Relaxed surfaces of Hf3TiN4 (R-3m)

Miller indices refer to the conventional cell with roughly a = 3.2 Å, c = 30.8 Å. A slab's termination, or an adsorbate's site, needn't be the most stable one. Unless it was free, the lattice is the bulk crystal's, which may come from another functional.

A (01-18) slab with H added as an adsorbate (1 H, 24 Hf, 32 N and 8 Ti atoms), relaxed in RPBE with the first 32 atoms held:
65
Lattice="6.3897 0 0 0 12.728 0 0 0 21.8668" pbc="T T F"
N 1.597 7.91 6.186
N 4.792 7.91 6.186
N 1.597 11.157 6.233
N 4.792 11.157 6.233
N 1.597 1.613 6.314
N 4.792 1.613 6.314
N 1.597 4.687 6.278
N 4.792 4.687 6.278
Hf 0 0.081 6.423
Hf 3.195 0.081 6.423
Hf 0 6.263 6.369
Hf 3.195 6.263 6.369
Hf 0 9.526 6.367
Hf 3.195 9.526 6.367
Ti 0 3.112 6.528
Ti 3.195 3.112 6.528
N 0 0.031 8.536
N 3.195 0.031 8.536
N 0 3.075 8.546
N 3.195 3.075 8.546
N 0 6.291 8.497
N 3.195 6.291 8.497
N 0 9.552 8.496
N 3.195 9.552 8.496
Ti 1.597 1.58 8.597
Ti 4.792 1.58 8.597
Hf 1.597 4.67 8.583
Hf 4.792 4.67 8.583
Hf 1.597 7.919 8.567
Hf 4.792 7.919 8.567
Hf 1.597 11.165 8.618
Hf 4.792 11.165 8.618
Hf 0.018 3.083 10.743
Hf 3.177 3.083 10.743
N 1.597 1.478 10.831
N 4.792 1.488 10.828
Hf 0.018 6.289 10.782
Hf 3.177 6.289 10.782
Hf 3.196 9.557 10.777
Hf 6.388 9.557 10.777
N 1.597 11.153 10.814
N 4.792 11.154 10.809
Ti 3.197 12.637 10.752
Ti 6.388 12.637 10.752
N 1.597 4.681 10.893
N 4.792 4.677 10.906
N 1.597 7.924 10.879
N 4.792 7.911 10.884
Ti 1.597 11.122 12.824
Ti 4.792 11.123 12.822
Hf 1.597 1.415 12.936
Hf 4.792 1.411 12.921
Hf 4.792 4.687 13.014
Hf 1.597 7.966 12.995
Hf 4.792 7.974 12.986
N 0.002 12.608 13.041
N 3.193 12.608 13.041
N 3.204 3.062 13.092
N 6.38 3.062 13.092
N 3.202 6.322 13.12
N 6.383 6.322 13.12
N 0.001 9.528 13.083
N 3.194 9.528 13.083
Hf 1.597 4.687 13.253
H 1.597 4.672 15.171

A (01-18) slab with H added as an adsorbate (1 H, 24 Hf, 32 N and 8 Ti atoms), relaxed in RPBE with the first 32 atoms held:
65
Lattice="6.3897 0 0 0 12.728 0 0 0 21.8668" pbc="T T F"
N 1.597 7.91 6.186
N 4.792 7.91 6.186
N 1.597 11.157 6.233
N 4.792 11.157 6.233
N 1.597 1.613 6.314
N 4.792 1.613 6.314
N 1.597 4.687 6.278
N 4.792 4.687 6.278
Hf 0 0.081 6.423
Hf 3.195 0.081 6.423
Hf 0 6.263 6.369
Hf 3.195 6.263 6.369
Hf 0 9.526 6.367
Hf 3.195 9.526 6.367
Ti 0 3.112 6.528
Ti 3.195 3.112 6.528
N 0 0.031 8.536
N 3.195 0.031 8.536
N 0 3.075 8.546
N 3.195 3.075 8.546
N 0 6.291 8.497
N 3.195 6.291 8.497
N 0 9.552 8.496
N 3.195 9.552 8.496
Ti 1.597 1.58 8.597
Ti 4.792 1.58 8.597
Hf 1.597 4.67 8.583
Hf 4.792 4.67 8.583
Hf 1.597 7.919 8.567
Hf 4.792 7.919 8.567
Hf 1.597 11.165 8.618
Hf 4.792 11.165 8.618
Hf 0 3.066 10.738
Hf 3.195 3.088 10.748
Ti 0 12.627 10.736
Ti 3.195 12.628 10.745
N 1.604 1.478 10.82
N 4.786 1.478 10.82
Hf 0 6.296 10.764
Hf 3.195 6.279 10.792
Hf 0 9.561 10.775
Hf 3.195 9.562 10.767
N 1.595 11.152 10.808
N 4.794 11.152 10.808
N 1.601 7.916 10.875
N 4.789 7.916 10.875
N 1.595 4.676 10.973
N 4.794 4.676 10.973
Ti 1.608 11.113 12.815
Ti 4.782 11.113 12.815
Hf 1.598 1.399 12.917
Hf 4.792 1.399 12.917
N 0 2.964 12.984
N 0 6.412 12.999
Hf 1.601 7.975 12.981
Hf 4.789 7.975 12.981
N 0 12.597 13.035
N 3.195 12.593 13.038
N 0 9.529 13.082
N 3.195 9.54 13.079
N 3.195 3.063 13.155
Hf 1.537 4.681 13.157
Hf 4.853 4.681 13.157
N 3.195 6.313 13.188
H 0 4.685 14.708

A (01-18) slab with N added as an adsorbate (24 Hf, 33 N and 8 Ti atoms), relaxed in RPBE with the first 32 atoms held:
65
Lattice="6.3897 0 0 0 12.728 0 0 0 21.8668" pbc="T T F"
N 1.597 7.91 6.186
N 4.792 7.91 6.186
N 1.597 11.157 6.233
N 4.792 11.157 6.233
N 1.597 1.613 6.314
N 4.792 1.613 6.314
N 1.597 4.687 6.278
N 4.792 4.687 6.278
Hf 0 0.081 6.423
Hf 3.195 0.081 6.423
Hf 0 6.263 6.369
Hf 3.195 6.263 6.369
Hf 0 9.526 6.367
Hf 3.195 9.526 6.367
Ti 0 3.112 6.528
Ti 3.195 3.112 6.528
N 0 0.031 8.536
N 3.195 0.031 8.536
N 0 3.075 8.546
N 3.195 3.075 8.546
N 0 6.291 8.497
N 3.195 6.291 8.497
N 0 9.552 8.496
N 3.195 9.552 8.496
Ti 1.597 1.58 8.597
Ti 4.792 1.58 8.597
Hf 1.597 4.67 8.583
Hf 4.792 4.67 8.583
Hf 1.597 7.919 8.567
Hf 4.792 7.919 8.567
Hf 1.597 11.165 8.618
Hf 4.792 11.165 8.618
Ti 0 12.65 10.716
Ti 3.195 12.641 10.725
N 1.609 1.483 10.82
N 4.781 1.483 10.82
Hf 0 3.111 10.766
Hf 3.195 3.122 10.777
Hf 0 6.257 10.792
Hf 3.195 6.254 10.809
Hf 0 9.549 10.76
Hf 3.195 9.555 10.755
N 1.588 11.153 10.81
N 4.802 11.153 10.81
N 1.605 7.913 10.883
N 4.785 7.913 10.883
N 1.607 4.684 10.962
N 4.783 4.684 10.962
Ti 1.607 11.11 12.802
Ti 4.783 11.11 12.802
Hf 1.598 1.393 12.916
Hf 4.791 1.393 12.916
N 0 2.896 12.926
N 0 6.489 12.944
Hf 1.599 7.995 12.986
Hf 4.79 7.995 12.986
N 0 12.59 13.019
N 3.195 12.584 13.016
N 0 9.544 13.069
N 3.195 9.556 13.064
N 3.195 3.022 13.194
N 3.195 6.358 13.21
Hf 1.467 4.678 13.436
Hf 4.923 4.678 13.436
N 0 4.683 14.797

A (01-18) slab with N added as an adsorbate (24 Hf, 33 N and 8 Ti atoms), relaxed in RPBE with the first 32 atoms held:
65
Lattice="6.3897 0 0 0 12.728 0 0 0 21.8668" pbc="T T F"
N 1.597 7.91 6.186
N 4.792 7.91 6.186
N 1.597 11.157 6.233
N 4.792 11.157 6.233
N 1.597 1.613 6.314
N 4.792 1.613 6.314
N 1.597 4.687 6.278
N 4.792 4.687 6.278
Hf 0 0.081 6.423
Hf 3.195 0.081 6.423
Hf 0 6.263 6.369
Hf 3.195 6.263 6.369
Hf 0 9.526 6.367
Hf 3.195 9.526 6.367
Ti 0 3.112 6.528
Ti 3.195 3.112 6.528
N 0 0.031 8.536
N 3.195 0.031 8.536
N 0 3.075 8.546
N 3.195 3.075 8.546
N 0 6.291 8.497
N 3.195 6.291 8.497
N 0 9.552 8.496
N 3.195 9.552 8.496
Ti 1.597 1.58 8.597
Ti 4.792 1.58 8.597
Hf 1.597 4.67 8.583
Hf 4.792 4.67 8.583
Hf 1.597 7.919 8.567
Hf 4.792 7.919 8.567
Hf 1.597 11.165 8.618
Hf 4.792 11.165 8.618
Hf 0.031 3.044 10.742
Hf 3.164 3.044 10.742
Ti 0.101 12.665 10.735
Ti 3.094 12.665 10.735
N 4.792 1.491 10.805
Hf 3.207 6.318 10.784
Hf 6.378 6.318 10.784
Hf 0.035 9.596 10.783
Hf 3.16 9.596 10.783
N 4.792 11.166 10.807
N 1.597 1.489 10.886
N 1.597 4.689 10.907
N 4.792 4.657 10.885
N 1.597 7.934 10.899
N 4.792 7.971 10.889
N 1.597 11.145 10.879
Ti 4.792 11.156 12.774
N 3.323 12.631 12.82
N 6.262 12.631 12.82
Hf 4.792 1.459 12.89
Hf 1.597 4.699 13.017
Hf 4.792 4.712 12.994
Hf 1.597 7.983 13.013
Hf 4.792 7.968 12.998
N 0.008 3.076 13.146
N 3.187 3.076 13.146
N 3.211 9.535 13.09
N 6.374 9.535 13.09
N 0.002 6.328 13.166
N 3.193 6.328 13.166
Hf 1.597 1.34 13.261
Ti 1.597 11.298 13.362
N 1.597 12.512 14.673

A (01-18) slab (24 Hf, 32 N and 8 Ti atoms), relaxed in RPBE with the first 32 atoms held:
64
Lattice="6.3897 0 0 0 12.728 0 0 0 21.8668" pbc="T T F"
N 1.597 7.91 6.186
N 4.792 7.91 6.186
N 1.597 11.157 6.233
N 4.792 11.157 6.233
N 1.597 1.613 6.314
N 4.792 1.613 6.314
N 1.597 4.687 6.278
N 4.792 4.687 6.278
Hf 0 0.081 6.423
Hf 3.195 0.081 6.423
Hf 0 6.263 6.369
Hf 3.195 6.263 6.369
Hf 0 9.526 6.367
Hf 3.195 9.526 6.367
Ti 0 3.112 6.528
Ti 3.195 3.112 6.528
N 0 0.031 8.536
N 3.195 0.031 8.536
N 0 3.075 8.546
N 3.195 3.075 8.546
N 0 6.291 8.497
N 3.195 6.291 8.497
N 0 9.552 8.496
N 3.195 9.552 8.496
Ti 1.597 1.58 8.597
Ti 4.792 1.58 8.597
Hf 1.597 4.67 8.583
Hf 4.792 4.67 8.583
Hf 1.597 7.919 8.567
Hf 4.792 7.919 8.567
Hf 1.597 11.165 8.618
Hf 4.792 11.165 8.618
Hf 0 3.058 10.732
Hf 3.195 3.059 10.732
N 1.597 1.472 10.829
N 4.792 1.472 10.829
Hf 0 6.309 10.783
Hf 3.195 6.309 10.783
Hf 0 9.561 10.778
Hf 3.195 9.563 10.779
N 1.597 11.154 10.816
N 4.793 11.154 10.816
Ti 0 12.634 10.759
Ti 3.195 12.633 10.758
N 1.598 4.672 10.879
N 4.792 4.672 10.879
N 1.597 7.933 10.872
N 4.793 7.933 10.872
Ti 1.6 11.122 12.827
Ti 4.79 11.122 12.827
Hf 1.597 1.416 12.932
Hf 4.793 1.416 12.932
Hf 1.598 4.693 12.992
Hf 4.792 4.693 12.992
Hf 1.597 7.959 12.989
Hf 4.792 7.959 12.989
N 0 12.609 13.047
N 3.195 12.609 13.045
N 0 3.067 13.124
N 3.195 3.066 13.124
N 0 9.53 13.08
N 3.195 9.531 13.08
N 0 6.318 13.165
N 3.195 6.319 13.165
